Relaxed point defects in HfCo5 (F-43m)

Each is one defect in a periodic cell, named by the atoms that it adds and removes. Nearby atoms may have rearranged, and its site needn't be the most stable one. Unless it was free, the lattice is the bulk crystal's, which may come from another functional.

One interstitial H atom (Co40HHf8, net moment 60.9 μB), relaxed in r2SCAN with the lattice free:
49
Lattice="-6.7035 -0.0098 6.7035 0 6.6938 6.6938 -6.6938 0 -6.6938" pbc="T T T"
Co -7.529 0.829 -4.195
Co -5.858 0.829 -2.524
Co -8.216 1.82 -1.837
Co -10.948 0.799 -0.816
H -9.227 0.809 -0.826
Co -4.183 0.831 -0.848
Co -5.858 2.507 -0.846
Co -7.529 4.179 -0.846
Hf -6.704 -0.004 -0.013
Co -2.511 0.831 0.824
Co -7.525 2.512 0.848
Co -5.858 4.178 0.818
Co -9.237 0.799 0.895
Co -11.725 1.668 1.672
Co -5.017 1.66 1.658
Co -8.376 5.019 1.658
Co -7.532 0.826 2.504
Co -9.21 2.504 2.504
Co -2.513 2.507 2.498
Co -10.865 4.185 2.492
Co -4.177 4.178 2.499
Co -5.858 5.859 2.499
Hf -10.045 -0.009 3.342
Hf -3.347 -0.004 3.345
Hf -6.687 3.349 3.328
Co -5.864 0.826 4.173
Co -10.889 2.502 4.175
Co -4.207 2.512 4.165
Co -9.21 4.173 4.173
Co -2.513 4.179 4.17
Co -7.525 5.829 4.165
Co -8.371 1.666 5.011
Co -11.725 5.004 5.008
Co -5.017 5.019 5.017
Co -2.511 5.853 5.846
Co -5.864 2.504 5.851
Co -7.532 4.173 5.851
Co -9.237 5.782 5.878
Hf -6.701 -0.009 6.686
Hf -10.045 3.335 6.686
Hf -3.347 3.332 6.681
Co -7.534 2.502 7.529
Co -5.851 4.185 7.506
Co -10.906 5.824 7.547
Co -4.182 5.854 7.517
Co -8.368 5.004 8.366
Co -5.851 5.864 9.186
Hf -6.675 3.361 10.009
Co -7.534 5.841 10.869
